Relaxed point defects in Cu2CdGeSe4 (Pmn21)

Each is one defect in a periodic cell, named by the atoms that it adds and removes. Nearby atoms may have rearranged, and its site needn't be the most stable one. Unless it was free, the lattice is the bulk crystal's, which may come from another functional.

Cu in place of one Ge atom (Cd6Cu13Ge5Se24, charge -2, atomic moments summing to 0.9 μB), relaxed in r2SCAN+rVV10:
48
Lattice="0 6.8505 -6.5921 8.0634 0 -6.5921 -8.0634 -6.8505 -6.5921" pbc="T T T"
Se 0 -2.043 -17.428
Cu -2.02 -1.159 -16.515
Se -1.89 -1.13 -14.121
Se 1.906 -1.107 -14.114
Se 4.009 2.046 -14.143
Se -0.004 -4.588 -13.895
Se -0.034 2.282 -13.823
Cu 1.967 1.15 -13.258
Cd -4.051 -2.397 -13.213
Ge 0.006 -2.271 -13.225
Cu -2.006 1.126 -13.248
Cd 3.855 4.565 -13.247
Se 0.012 -2.011 -10.854
Se 5.898 1.049 -10.852
Se 2.14 1.087 -10.858
Se -2.126 -5.752 -10.824
Se -5.921 1.078 -10.798
Se -2.123 1.108 -10.849
Se -4.002 -2.282 -10.576
Se 4.058 -2.292 -10.594
Se 4.026 4.584 -10.575
Ge 4.028 2.255 -9.974
Ge -4.028 -4.605 -9.939
Cu -6.029 -1.177 -9.906
Cu -2.003 -1.11 -9.903
Cu 2.069 -1.141 -9.907
Ge -4.012 2.247 -9.945
Cd 0.021 2.502 -9.922
Cu 1.973 5.654 -9.852
Cd 0.012 -4.468 -9.786
Se -4.028 -4.839 -7.555
Se -1.825 -1.084 -7.562
Se 1.808 -1.052 -7.577
Se 4.035 2.017 -7.584
Se 6.147 -1.101 -7.476
Se 1.889 5.794 -7.478
Se 0.001 2.265 -7.251
Cd -3.908 -2.321 -6.667
Cu -2.044 1.102 -6.687
Cu -6.061 -5.66 -6.581
Cu 0.002 -2.289 -6.644
Cu 2.008 1.097 -6.629
Cu 6.04 1.151 -6.624
Ge -0.014 4.586 -6.639
Se 0 -1.976 -4.282
Se 2.176 1.028 -4.233
Cd 0.005 2.302 -3.369
Cu -1.981 -1.177 -3.283

Cd in place of one Se atom (Cd7Cu12Ge6Se23, charge +2), relaxed in r2SCAN+rVV10:
48
Lattice="0 6.8505 -6.5921 8.0634 0 -6.5921 -8.0634 -6.8505 -6.5921" pbc="T T T"
Se -0.007 -1.992 -17.445
Cu -2.031 -1.18 -16.511
Se 1.844 -1.116 -14.19
Se -1.894 -1.125 -14.137
Se 4.037 2.083 -14.104
Se 0.012 -4.557 -13.83
Cd -0.007 1.882 -13.715
Cd -4.11 -2.386 -13.195
Ge -0.014 -2.265 -13.174
Cd 4.004 4.579 -13.167
Cu 2.35 0.846 -13.071
Cu -2.364 0.873 -13.045
Se -2.189 -5.813 -10.823
Se 0.004 -1.989 -10.789
Se -5.875 1.02 -10.787
Se 2.105 1.089 -10.771
Se 5.912 1.102 -10.795
Se -2.103 1.118 -10.748
Se -3.961 -2.282 -10.556
Se 4.023 -2.258 -10.521
Se 4.019 4.585 -10.529
Cd 0.001 -4.536 -10.173
Cu -5.998 -1.238 -9.969
Ge -4.029 -4.588 -9.922
Ge -4.034 2.28 -9.913
Ge 4.03 2.272 -9.923
Cd 0.022 2.536 -9.854
Cu 2.004 5.706 -9.904
Cu -1.992 -1.127 -9.845
Cu 2.022 -1.141 -9.848
Se -4.021 -4.72 -7.52
Se 6.185 -1.074 -7.516
Se -1.87 -1.013 -7.487
Se 1.88 -1.001 -7.492
Se 4.039 2.01 -7.543
Se 1.883 5.822 -7.518
Se -0.001 2.307 -7.241
Ge 0.008 -2.266 -6.663
Cu -6.024 -5.666 -6.577
Cd -4.011 -2.255 -6.567
Cu 6.059 1.15 -6.638
Cu -2.027 1.203 -6.574
Cu 2.019 1.217 -6.563
Ge 0.002 4.627 -6.63
Se -0.023 -1.91 -4.283
Se 2.142 1.096 -4.187
Cu -2.037 -1.133 -3.306
Cd -0.007 2.401 -3.301

Cd in place of one Se atom (Cd7Cu12Ge6Se23, charge -2), loosely relaxed in r2SCAN+rVV10:
48
Lattice="0 6.8505 -6.5921 8.0634 0 -6.5921 -8.0634 -6.8505 -6.5921" pbc="T T T"
Se -0.003 -2 -17.536
Se 1.9 1.185 -17.514
Cu -1.983 -0.949 -16.785
Se -1.926 -1.05 -14.415
Se 1.821 -1.041 -14.329
Se -0.025 -4.519 -14.064
Se 3.9 1.998 -14.09
Se 0.023 2.263 -13.824
Cd -3.995 -2.295 -13.394
Ge -0.092 -2.198 -13.325
Cu -2.004 1.076 -13.304
Cd 4.023 4.426 -13.215
Cu 1.949 1.014 -13.042
Cd -0.041 -1.302 -10.889
Se -1.813 0.747 -10.92
Se -1.892 -5.483 -10.812
Se 5.967 1.082 -10.79
Se -4.037 -2.256 -10.716
Se 2.111 0.778 -10.674
Se 4.036 -2.304 -10.57
Se 4.083 4.648 -10.601
Cu -6.018 -1.052 -10.112
Ge -3.924 -4.564 -9.969
Ge -4.005 2.072 -10.023
Ge 4.02 2.245 -9.99
Cd 0.071 2.294 -9.945
Cu 2.06 5.683 -9.922
Cd 0.294 -3.792 -9.809
Cu -2.319 -1.213 -9.562
Cu 2.089 -1.566 -9.549
Se -3.998 -4.773 -7.568
Se 4.053 2.04 -7.566
Se 1.875 5.858 -7.561
Se 6.138 -1.033 -7.519
Se -1.94 -1.061 -7.293
Se 1.855 -1.02 -7.294
Se -0.054 2.306 -7.292
Cu -6.09 -5.563 -6.693
Ge -0.014 4.644 -6.716
Cd -4.246 -2.3 -6.596
Cu 6.086 1.233 -6.6
Cu -2.116 1.256 -6.576
Cu 2 1.302 -6.595
Ge -0.026 -2.307 -6.537
Se 0.001 -2.051 -4.154
Se 2.261 1.079 -4.235
Cd 0.08 2.387 -3.466
Cu -2.044 -1.167 -3.317

Cd in place of one Se atom (Cd7Cu12Ge6Se23, charge -4), loosely relaxed in r2SCAN+rVV10:
48
Lattice="0 6.8505 -6.5921 8.0634 0 -6.5921 -8.0634 -6.8505 -6.5921" pbc="T T T"
Se 0.031 -1.979 -17.546
Se 1.742 1.313 -17.46
Cu -1.835 -0.736 -16.76
Se -1.804 -1.069 -14.403
Se 1.96 -1.076 -14.432
Se 0.021 -4.546 -14.109
Se 3.887 2.092 -13.985
Se -0.024 2.247 -13.779
Cd -3.888 -2.386 -13.405
Ge 0.077 -2.228 -13.396
Cu -1.993 0.986 -13.173
Cu 1.924 0.97 -13.144
Cd 4.068 4.514 -13.072
Cd -0.054 -1.283 -11.031
Se -1.897 -5.35 -10.871
Se 1.868 0.514 -10.798
Se -2.008 0.61 -10.813
Se 5.899 1.068 -10.82
Se -4.002 -2.238 -10.705
Se 0.063 4.722 -10.667
Se 4.046 -2.225 -10.544
Se 4.227 4.934 -10.531
Cu -5.987 -0.973 -10.21
Ge 3.819 2.373 -10.173
Ge -3.989 -4.564 -9.991
Ge -4.1 2.134 -9.961
Cd -0.015 2.148 -10.017
Cu 2.083 5.739 -9.887
Cd 0.046 -3.655 -9.73
Cu -2.078 -1.561 -9.523
Cu 2.013 -1.625 -9.54
Se -3.979 -4.825 -7.557
Se 4.044 2.003 -7.639
Se 6.192 -1.017 -7.514
Se 1.955 5.836 -7.515
Se -1.907 -1.098 -7.258
Se 1.866 -1.044 -7.29
Se -0.044 2.298 -7.335
Cu 6.087 1.279 -6.656
Ge 0.026 4.635 -6.723
Cu -6.056 -5.571 -6.627
Cd -4.202 -2.353 -6.55
Cu -2.099 1.251 -6.609
Cu 2.01 1.292 -6.607
Ge 0.006 -2.32 -6.459
Se 2.148 1.122 -4.232
Cd -0.078 2.401 -3.518
Cu -1.979 -1.15 -3.291

Cd in place of one Se atom (Cd7Cu12Ge6Se23, charge +1, atomic moments summing to 0.7 μB), relaxed in r2SCAN+rVV10:
48
Lattice="0 6.8505 -6.5921 8.0634 0 -6.5921 -8.0634 -6.8505 -6.5921" pbc="T T T"
Se -0.006 -1.99 -17.442
Cu -2.022 -1.158 -16.508
Se 1.866 -1.147 -14.184
Se -1.894 -1.164 -14.128
Se 4.028 2.095 -14.12
Se 0.013 -4.576 -13.84
Cd -0.01 1.872 -13.829
Cd -4.104 -2.396 -13.176
Ge -0.002 -2.287 -13.163
Cd 3.971 4.592 -13.185
Cu 2.351 0.839 -13.086
Cu -2.353 0.847 -13.042
Se -2.199 -5.808 -10.861
Se -5.851 1.029 -10.856
Se 0.001 -2.054 -10.781
Se 2.082 1.085 -10.784
Se 5.887 1.118 -10.796
Se -2.075 1.122 -10.749
Se -3.96 -2.263 -10.544
Se 4.016 -2.261 -10.519
Se 4.029 4.594 -10.543
Cd 0.01 -4.604 -10.009
Cu -6.005 -1.198 -9.974
Ge -4.013 -4.579 -9.941
Ge -4.032 2.267 -9.934
Ge 4.002 2.283 -9.929
Cd 0.025 2.574 -9.869
Cu 2.041 5.727 -9.887
Cu -1.972 -1.124 -9.836
Cu 2 -1.145 -9.843
Se -3.985 -4.721 -7.54
Se 6.175 -1.076 -7.505
Se -1.852 -1.006 -7.469
Se 1.846 -1.003 -7.48
Se 4.018 2.011 -7.549
Se 1.894 5.813 -7.514
Se -0.009 2.321 -7.247
Cu 6.048 1.152 -6.655
Cu -5.996 -5.66 -6.637
Cd -3.978 -2.256 -6.567
Ge -0.002 -2.317 -6.587
Cu -2.036 1.217 -6.577
Cu 1.993 1.211 -6.559
Ge 0 4.635 -6.631
Se -0.019 -1.847 -4.211
Se 2.141 1.115 -4.182
Cu -2.065 -1.107 -3.29
Cd -0.021 2.401 -3.304

Cd in place of one Ge atom (Cd7Cu12Ge5Se24, charge -2), loosely relaxed in r2SCAN+rVV10:
48
Lattice="0 6.8505 -6.5921 8.0634 0 -6.5921 -8.0634 -6.8505 -6.5921" pbc="T T T"
Se 0.002 -2.029 -17.437
Cu -2.01 -1.162 -16.507
Se 3.995 2.098 -14.162
Se -1.898 -1.158 -14.121
Se 1.907 -1.165 -14.129
Se -0.011 -4.591 -13.879
Se 0.006 2.061 -13.916
Cu -2.046 1.103 -13.275
Cu 2.043 1.078 -13.254
Cd -4.048 -2.409 -13.21
Ge 0.002 -2.273 -13.222
Cd 3.932 4.569 -13.228
Se -2.137 1.123 -10.893
Se 2.155 1.095 -10.876
Se -2.148 -5.765 -10.827
Se 0.003 -2.004 -10.847
Se -5.902 1.072 -10.8
Se 5.899 1.069 -10.846
Se -4.02 -2.296 -10.589
Se 4.072 -2.291 -10.62
Se 4.042 4.586 -10.568
Cu -2.036 -1.099 -9.98
Cu 2.082 -1.141 -9.982
Ge 4.03 2.261 -9.965
Ge -4.041 -4.609 -9.943
Cd 0.01 -4.477 -9.862
Cu -6.031 -1.179 -9.913
Ge -4.01 2.264 -9.946
Cd 0.015 2.392 -9.894
Cu 2.052 5.686 -9.815
Se -4.05 -4.874 -7.572
Se -2.033 -0.978 -7.625
Se 1.989 -0.955 -7.633
Se 4.048 2.023 -7.583
Se 6.174 -1.076 -7.458
Se 1.911 5.798 -7.446
Se -0.012 2.266 -7.226
Cd -3.956 -2.382 -6.669
Cu -6.074 -5.661 -6.572
Cd -0.014 -2.289 -6.613
Cu -2.073 1.182 -6.649
Cu 2.013 1.182 -6.602
Cu 6.04 1.16 -6.611
Ge -0.001 4.593 -6.644
Se 2.153 1.038 -4.223
Se 0.005 -1.999 -4.029
Cu -2.041 -1.134 -3.257
Cd -0.006 2.336 -3.349

Cd in place of one Ge atom (Cd7Cu12Ge5Se24, charge -1, atomic moments summing to 0.8 μB), loosely relaxed in r2SCAN+rVV10:
48
Lattice="0 6.8505 -6.5921 8.0634 0 -6.5921 -8.0634 -6.8505 -6.5921" pbc="T T T"
Se 0.003 -2.031 -17.433
Cu -2.012 -1.165 -16.511
Se 3.992 2.1 -14.156
Se -1.9 -1.16 -14.124
Se 1.896 -1.155 -14.137
Se -0.002 -4.587 -13.873
Se 0.001 2.083 -13.91
Cu -2.034 1.089 -13.275
Cu 2.032 1.074 -13.276
Cd -4.049 -2.404 -13.206
Ge -0.006 -2.276 -13.224
Cd 3.95 4.581 -13.213
Se -2.136 1.121 -10.888
Se 2.151 1.099 -10.888
Se -2.147 -5.774 -10.832
Se 0.004 -2.008 -10.847
Se -5.908 1.063 -10.8
Se 5.898 1.07 -10.841
Se -4.012 -2.306 -10.582
Se 4.065 -2.29 -10.617
Se 4.035 4.586 -10.56
Cu -2.027 -1.101 -9.977
Cu 2.079 -1.129 -9.981
Ge -4.019 2.253 -9.954
Ge 4.025 2.262 -9.96
Ge -4.031 -4.618 -9.942
Cd 0.005 -4.492 -9.873
Cu -6.024 -1.189 -9.922
Cd 0.012 2.388 -9.889
Cu 2.046 5.697 -9.819
Se -4.037 -4.867 -7.566
Se -2.037 -0.973 -7.631
Se 1.991 -0.958 -7.639
Se 4.049 2.024 -7.58
Se 6.182 -1.077 -7.459
Se 1.911 5.801 -7.445
Se -0.018 2.263 -7.227
Cd -3.968 -2.378 -6.669
Cu -2.085 1.175 -6.652
Cu -6.063 -5.658 -6.573
Cd -0.007 -2.27 -6.599
Cu 2.015 1.179 -6.611
Cu 6.045 1.163 -6.619
Ge 0.008 4.593 -6.635
Se 2.155 1.043 -4.228
Se 0.001 -1.999 -4.023
Cu -2.045 -1.135 -3.258
Cd -0.004 2.336 -3.341

Ge in place of one Se atom (Cd6Cu12Ge7Se23, charge -2), relaxed in r2SCAN+rVV10:
48
Lattice="0 6.8505 -6.5921 8.0634 0 -6.5921 -8.0634 -6.8505 -6.5921" pbc="T T T"
Se 0.009 -2.033 -17.5
Se 2.044 1.124 -17.439
Cu -1.886 -0.884 -16.613
Se 1.949 -1.129 -14.334
Se -1.822 -1.06 -14.23
Se 3.978 2.021 -14.093
Se -0.003 -4.509 -13.93
Se -0.034 2.254 -13.844
Cd -3.941 -2.426 -13.36
Ge 0.073 -2.18 -13.241
Cu 1.938 1.002 -13.243
Cu -2.041 1.09 -13.16
Cd 4.076 4.486 -13.09
Ge -0.101 -1.518 -10.913
Se 1.59 0.363 -10.924
Se -1.917 -5.478 -10.808
Se -2.31 0.986 -10.767
Se 5.91 1.082 -10.797
Se 0.074 4.714 -10.754
Se -4 -2.297 -10.674
Se 4.128 -2.259 -10.515
Se 4.206 4.712 -10.51
Cu -5.998 -1.163 -10.108
Ge 3.764 2.229 -10.141
Ge -3.957 -4.589 -9.965
Cd -0.057 2.18 -9.959
Ge -4.113 2.253 -9.92
Cu 2.104 5.668 -9.902
Cd 0.275 -3.935 -9.849
Cu -2.091 -1.227 -9.783
Cu 1.943 -1.764 -9.719
Se -4.01 -4.819 -7.569
Se 4.05 1.979 -7.646
Se 6.206 -1.045 -7.49
Se 1.932 5.804 -7.519
Se -1.868 -1.103 -7.417
Se 1.906 -1.111 -7.424
Se -0.003 2.263 -7.299
Ge 0.028 4.597 -6.684
Cu -6.075 -5.623 -6.642
Cd -4.087 -2.355 -6.574
Ge 0.027 -2.311 -6.552
Cu -2.04 1.171 -6.578
Cu 2.049 1.196 -6.611
Cu 6.052 1.229 -6.601
Se 2.214 1.069 -4.223
Cd -0.005 2.342 -3.377
Cu -1.908 -1.121 -3.279

Ge in place of one Cu atom (Cd6Cu11Ge7Se24, charge +3), relaxed in r2SCAN+rVV10:
48
Lattice="0 6.8505 -6.5921 8.0634 0 -6.5921 -8.0634 -6.8505 -6.5921" pbc="T T T"
Se -0.027 -2.006 -17.438
Cu -2.037 -1.179 -16.509
Se 1.912 -1.027 -14.176
Se 4.011 1.974 -14.182
Se -1.841 -1.098 -14.143
Se -0.073 -4.593 -13.903
Se -0.038 2.28 -13.87
Cd -3.91 -2.432 -13.172
Ge 0.059 -2.157 -13.21
Cu -2.007 1.104 -13.176
Cu 1.98 1.183 -13.19
Cd 3.976 4.441 -13.204
Se 0.034 -1.956 -10.851
Se 5.889 1.075 -10.867
Se -2.16 -5.788 -10.795
Se -2.139 1.045 -10.811
Se -5.946 1.076 -10.804
Se 2.156 1.053 -10.824
Se 4.064 -2.246 -10.55
Se 4.037 4.564 -10.559
Se -4.005 -2.288 -10.545
Ge -4.079 -4.619 -10.031
Cu -6.046 -1.206 -9.959
Ge 4.028 2.25 -9.962
Cd 0.028 2.366 -9.952
Cd -0.108 -4.383 -9.892
Cu -1.996 -1.178 -9.903
Cu 2.053 -1.162 -9.893
Ge -3.933 2.313 -9.94
Cu 2.041 5.694 -9.922
Se 4.043 2.006 -7.578
Se -3.975 -4.792 -7.537
Se -1.841 -1.073 -7.536
Se 1.889 -1.079 -7.529
Se 6.146 -1.1 -7.537
Se 1.911 5.728 -7.541
Se 0.016 2.286 -7.296
Ge -6.081 -5.704 -6.654
Cu 2.005 1.145 -6.651
Cu -2.009 1.156 -6.662
Cd -4.013 -2.215 -6.577
Ge 0.015 -2.244 -6.619
Cu 5.996 1.087 -6.589
Ge -0.109 4.56 -6.609
Se 2.124 1.036 -4.269
Se -0.002 -2.01 -4.245
Cd -0.026 2.333 -3.464
Cu -2.002 -1.12 -3.332

Ge in place of one Cu atom (Cd6Cu11Ge7Se24, charge +2, atomic moments summing to 0.8 μB), relaxed in r2SCAN+rVV10:
48
Lattice="0 6.8505 -6.5921 8.0634 0 -6.5921 -8.0634 -6.8505 -6.5921" pbc="T T T"
Se -0.01 -1.991 -17.463
Se 2.113 1.062 -17.245
Cu -2.017 -1.166 -16.51
Se -1.865 -1.051 -14.139
Se 1.896 -1.059 -14.148
Se 4.037 1.999 -14.141
Se -0.183 -4.503 -13.951
Se 0.008 2.287 -13.855
Cd -3.926 -2.434 -13.208
Ge 0.008 -2.168 -13.217
Cu -1.975 1.141 -13.177
Cu 2.01 1.163 -13.191
Cd 3.993 4.467 -13.208
Se 0.014 -1.963 -10.852
Se 5.899 1.067 -10.852
Se -2.143 -5.789 -10.836
Se -2.157 1.071 -10.815
Se 2.153 1.057 -10.821
Se -3.99 -2.275 -10.584
Se 4.044 -2.266 -10.553
Se 4.065 4.558 -10.567
Ge -4.028 -4.597 -10.028
Ge 4.031 2.243 -9.957
Cu 2.049 5.667 -9.96
Cd -0.104 -4.393 -9.88
Cu -6.027 -1.246 -9.925
Cu -2.002 -1.152 -9.901
Cu 2.04 -1.162 -9.896
Ge -3.976 2.292 -9.907
Cd 0.016 2.368 -9.948
Se -3.895 -4.755 -7.607
Se 4.006 1.988 -7.576
Se 1.907 5.633 -7.591
Se -1.852 -1.074 -7.532
Se 1.886 -1.07 -7.527
Se 6.167 -1.106 -7.546
Se -0.001 2.262 -7.296
Ge -6.096 -5.691 -6.643
Cd -4.017 -2.261 -6.587
Ge 0.013 -2.245 -6.628
Cu 1.982 1.145 -6.608
Cu 5.982 1.086 -6.619
Cu -2.005 1.151 -6.641
Ge -0.071 4.547 -6.638
Se -0.009 -2.007 -4.257
Se 2.144 1.051 -4.229
Cd -0.018 2.362 -3.457
Cu -2.017 -1.141 -3.333

Ge in place of one Cd atom (Cd5Cu12Ge7Se24, charge +2), relaxed in r2SCAN+rVV10:
48
Lattice="0 6.8505 -6.5921 8.0634 0 -6.5921 -8.0634 -6.8505 -6.5921" pbc="T T T"
Se -0.007 -2.026 -17.44
Se 2.038 1.097 -17.381
Cu -2.013 -1.137 -16.496
Se -1.885 -1.115 -14.088
Se 1.874 -1.068 -14.095
Se 4.029 2 -14.146
Se -0.033 2.299 -14.06
Se 0.004 -4.596 -13.93
Ge 0.001 -2.306 -13.288
Cu 1.944 1.214 -13.266
Cd -4.078 -2.421 -13.238
Cu -1.989 1.145 -13.237
Cd 4.021 4.479 -13.199
Se -2.168 1.056 -10.853
Se 2.15 1.071 -10.872
Se -2.021 -5.707 -10.775
Se 0.004 -2.134 -10.806
Se 5.931 1.055 -10.844
Se 4.049 -2.275 -10.551
Se -4.03 -2.249 -10.573
Se 4.047 4.573 -10.549
Ge 0.016 -4.468 -9.953
Ge -4.037 -4.544 -9.884
Cu -6.056 -1.159 -9.896
Cu -1.985 -1.194 -9.915
Cu 2.006 -1.167 -9.926
Ge 4.062 2.234 -9.946
Ge -4.019 2.279 -9.915
Cd 0.007 2.343 -9.909
Cu 2.015 5.672 -9.904
Se 4.046 1.967 -7.565
Se -4.022 -4.835 -7.52
Se -1.889 -1.053 -7.533
Se 6.181 -1.077 -7.504
Se 1.9 -1.049 -7.538
Se 1.886 5.794 -7.519
Se 0.003 2.295 -7.273
Ge 0.002 -2.177 -6.664
Cu -6.086 -5.68 -6.575
Cd -4.031 -2.353 -6.605
Cu -2.009 1.174 -6.626
Cu 1.998 1.175 -6.61
Cu 6.082 1.16 -6.586
Ge -0.001 4.608 -6.64
Se 0.002 -2.036 -4.277
Se 2.244 1.035 -4.244
Cd 0.043 2.327 -3.409
Cu -2 -1.164 -3.31

Ge in place of one Cd atom (Cd5Cu12Ge7Se24, charge +1, atomic moments summing to 0.8 μB), relaxed in r2SCAN+rVV10:
48
Lattice="0 6.8505 -6.5921 8.0634 0 -6.5921 -8.0634 -6.8505 -6.5921" pbc="T T T"
Se 0 -2.004 -17.444
Cu -2.015 -1.153 -16.499
Se 4.042 2.009 -14.158
Se -1.884 -1.101 -14.1
Se 1.881 -1.064 -14.107
Se -0.024 2.316 -14.032
Se -0.011 -4.58 -13.866
Cu 1.952 1.205 -13.268
Cd -4.064 -2.403 -13.234
Ge 0.002 -2.269 -13.246
Cu -1.986 1.155 -13.237
Cd 4.029 4.481 -13.211
Se 2.165 1.058 -10.875
Se -2.168 -5.761 -10.796
Se 0.002 -2.038 -10.813
Se -2.109 1.044 -10.843
Se -5.883 1.066 -10.803
Se 5.928 1.068 -10.831
Se -4.029 -2.281 -10.575
Se 4.065 -2.281 -10.562
Se 4.045 4.571 -10.564
Ge 0.011 -4.495 -10.021
Ge 4.047 2.243 -9.955
Ge -4.083 -4.584 -9.906
Cu -6.039 -1.165 -9.9
Cu -2.013 -1.202 -9.889
Cu 2.033 -1.174 -9.923
Ge -3.965 2.26 -9.937
Cd 0.039 2.345 -9.92
Cu 2.018 5.667 -9.909
Se 4.031 1.985 -7.574
Se -4.029 -4.837 -7.534
Se -1.887 -1.058 -7.513
Se 1.901 -1.053 -7.539
Se 6.187 -1.075 -7.511
Se 1.89 5.795 -7.527
Se 0.005 2.294 -7.276
Ge 0.007 -2.211 -6.663
Cu -6.077 -5.682 -6.575
Cd -4.039 -2.359 -6.614
Cu -2.008 1.177 -6.618
Cu 1.998 1.171 -6.602
Cu 6.047 1.152 -6.586
Ge 0.006 4.607 -6.644
Se 0.002 -2.038 -4.274
Se 2.141 1.053 -4.223
Cu -1.996 -1.159 -3.311
Cd -0.003 2.369 -3.339

Cd in place of one Cu atom (Cd13Cu23Ge12Se48, charge +1), relaxed in r2SCAN+rVV10:
96
Lattice="8.0634 6.8505 -6.5921 -8.0634 6.8505 -6.5921 0 13.701 6.5921" pbc="T T T"
Se 0.003 11.69 -10.863
Cu 2.022 12.44 -9.863
Cu -2.021 12.527 -9.928
Cd -0.09 16.135 -9.879
Se 4.017 8.862 -7.56
Se -3.854 8.992 -7.609
Se 1.898 12.639 -7.494
Se -1.861 12.677 -7.543
Se -1.898 19.486 -7.52
Se 1.885 19.5 -7.514
Se 0.034 9.18 -7.286
Se 0.014 16.032 -7.256
Se -0.011 22.835 -7.29
Cd -6.069 8.013 -6.625
Cu -1.924 8.012 -6.594
Cu 2.011 8.024 -6.6
Cu 5.999 7.998 -6.593
Cd 4.041 11.319 -6.612
Cd -4.011 11.452 -6.604
Ge 0.003 11.475 -6.637
Cu -1.995 14.898 -6.624
Cu 2.002 14.874 -6.581
Ge -0.001 18.333 -6.635
Cu -2.015 21.716 -6.626
Cu 2 21.73 -6.61
Ge -0.038 25.116 -6.643
Se -0.003 4.868 -4.28
Se -0.009 11.696 -4.254
Se 0.003 18.546 -4.251
Se -2.144 7.908 -4.223
Se 2.143 7.911 -4.227
Se 5.914 7.905 -4.219
Se -5.923 14.765 -4.244
Se -2.131 14.754 -4.239
Se 2.141 14.751 -4.21
Se 5.925 14.754 -4.222
Se -2.13 21.595 -4.239
Se 2.145 21.6 -4.231
Se -4.024 4.523 -3.976
Se 4.035 4.558 -4.014
Se -5.95 7.903 -4.009
Se -4.045 11.409 -3.965
Se 4.032 11.392 -3.972
Se -3.996 18.224 -4
Se 4.03 18.233 -3.966
Ge -4.023 15.922 -3.373
Ge 4.035 15.928 -3.351
Ge -4.008 22.808 -3.422
Ge 4.035 22.767 -3.353
Cu -2.026 5.684 -3.327
Cu 2.029 5.68 -3.343
Ge -3.989 9.118 -3.309
Ge 4.023 9.09 -3.348
Cd 0.007 9.231 -3.343
Cu -2.028 12.541 -3.31
Cu 2.019 12.522 -3.304
Cu 6.042 12.531 -3.309
Cu -6.045 12.552 -3.302
Cd -0.002 16.076 -3.334
Cu -2.013 19.371 -3.299
Cu 2.027 19.37 -3.311
Cd 0.012 22.919 -3.337
Se 1.882 5.816 -0.958
Se 4.031 8.847 -0.968
Se -4.036 15.664 -0.991
Se 4.032 15.709 -0.965
Se -6.143 19.274 -1.014
Se -1.913 5.839 -0.936
Se -4.031 8.878 -0.932
Se -1.893 12.653 -0.93
Se 1.89 12.657 -0.922
Se -1.887 19.499 -0.923
Se 1.888 19.514 -0.94
Se 6.181 19.498 -0.927
Se -0.18 2.418 -0.786
Se -0.001 9.18 -0.704
Se -0.003 16.025 -0.685
Ge -0.019 4.703 -0.06
Cd 4.025 11.315 -0.053
Ge -0.002 11.477 -0.073
Cd 4.02 18.179 -0.069
Ge 0.014 18.329 -0.071
Cu 1.989 8.044 -0.03
Cu -1.994 8.061 -0.014
Cd -4.029 11.351 -0.016
Cu -2.009 14.883 -0.03
Cu 2.004 14.893 -0.016
Cd -3.938 18.088 -0.011
Se 0.007 4.867 2.325
Se -0.013 11.69 2.312
Se -2.153 14.726 2.357
Se 2.153 14.746 2.377
Cd -0.016 16.087 3.134
Cd 0.001 9.227 3.242
Cu 2.046 12.481 3.184
Cu -2.027 12.505 3.293

One Cu vacancy (Cd12Cu23Ge12Se48, charge -1), relaxed in r2SCAN+rVV10:
95
Lattice="8.0634 6.8505 -6.5921 -8.0634 6.8505 -6.5921 0 13.701 6.5921" pbc="T T T"
Se 0.019 11.686 -10.865
Cd 0.097 16.039 -9.993
Cu -2.009 12.544 -9.935
Cu 2.018 12.638 -9.931
Se -4.18 8.755 -7.566
Se 4.041 8.863 -7.561
Se -1.93 12.618 -7.53
Se 1.872 12.656 -7.538
Se -1.903 19.5 -7.523
Se 1.881 19.507 -7.534
Se -0.018 9.162 -7.276
Se -0.006 16.021 -7.322
Se -0.006 22.878 -7.281
Cu -2.092 8.089 -6.652
Cu 6.119 8.088 -6.654
Ge -0.017 11.474 -6.664
Ge -0.006 18.32 -6.663
Ge 0.012 25.195 -6.672
Cu 2.005 8.039 -6.609
Cd -4.058 11.211 -6.648
Cd 4.029 11.339 -6.644
Cu -1.991 14.859 -6.634
Cu 1.986 14.884 -6.627
Cu -2.013 21.742 -6.622
Cu 2.009 21.749 -6.614
Se -5.846 7.943 -4.366
Se 0.001 4.816 -4.257
Se -0.004 11.701 -4.273
Se 8.048 11.687 -4.274
Se -0.007 18.544 -4.271
Se -2.124 7.929 -4.244
Se 2.157 7.906 -4.224
Se 5.941 7.925 -4.247
Se -5.919 14.752 -4.233
Se -2.145 14.765 -4.235
Se 2.145 14.762 -4.235
Se 5.928 14.765 -4.23
Se -2.142 21.603 -4.236
Se 2.15 21.608 -4.226
Se 4.044 4.531 -3.977
Se -4.053 4.556 -3.99
Se -4.025 11.372 -3.991
Se 4.028 11.394 -3.985
Se 4.027 18.248 -3.986
Se -4.061 18.254 -3.975
Cu -2.026 5.69 -3.352
Ge 4.053 9.084 -3.355
Ge -4.037 15.943 -3.355
Ge 4.036 15.94 -3.359
Ge 4.039 22.803 -3.361
Cu 2.031 5.668 -3.327
Ge -4.039 9.062 -3.345
Cd 0.008 9.23 -3.348
Cu -6.043 12.511 -3.331
Cu -2.028 12.532 -3.316
Cu 2.017 12.532 -3.314
Cu 6.039 12.535 -3.316
Cd 0 16.078 -3.345
Cu -2.041 19.372 -3.31
Cu 2.017 19.37 -3.3
Ge -4.012 22.78 -3.312
Cd -0.005 22.926 -3.341
Se -1.896 5.811 -0.953
Se 4.032 8.863 -0.965
Se 4.025 15.717 -0.973
Se -4.033 15.755 -0.963
Se 1.882 5.776 -0.93
Se -4.03 8.868 -0.95
Se -1.896 12.662 -0.929
Se 1.884 12.658 -0.929
Se -1.911 19.515 -0.921
Se 1.875 19.497 -0.918
Se 6.152 19.508 -0.913
Se -6.232 19.617 -0.881
Se 0.008 9.183 -0.695
Se -0.008 16.026 -0.698
Se 0.117 2.309 -0.615
Ge -0.024 4.6 -0.075
Cd -4.123 18.253 -0.066
Ge -0.027 18.328 -0.053
Cu -1.985 8.034 -0.03
Cu 1.991 8.006 -0.034
Cd -4.04 11.34 -0.046
Cd 4.023 11.329 -0.033
Ge -0.006 11.486 -0.048
Cu -2.017 14.901 -0.019
Cu 1.999 14.897 -0.014
Cd 4.027 18.182 -0.026
Se 0.003 11.705 2.341
Se -2.126 14.772 2.374
Se 2.159 14.772 2.358
Cd 0.012 9.234 3.257
Cu -2.029 12.529 3.293
Cu 2.008 12.561 3.349
Cd 0.022 16.06 3.348
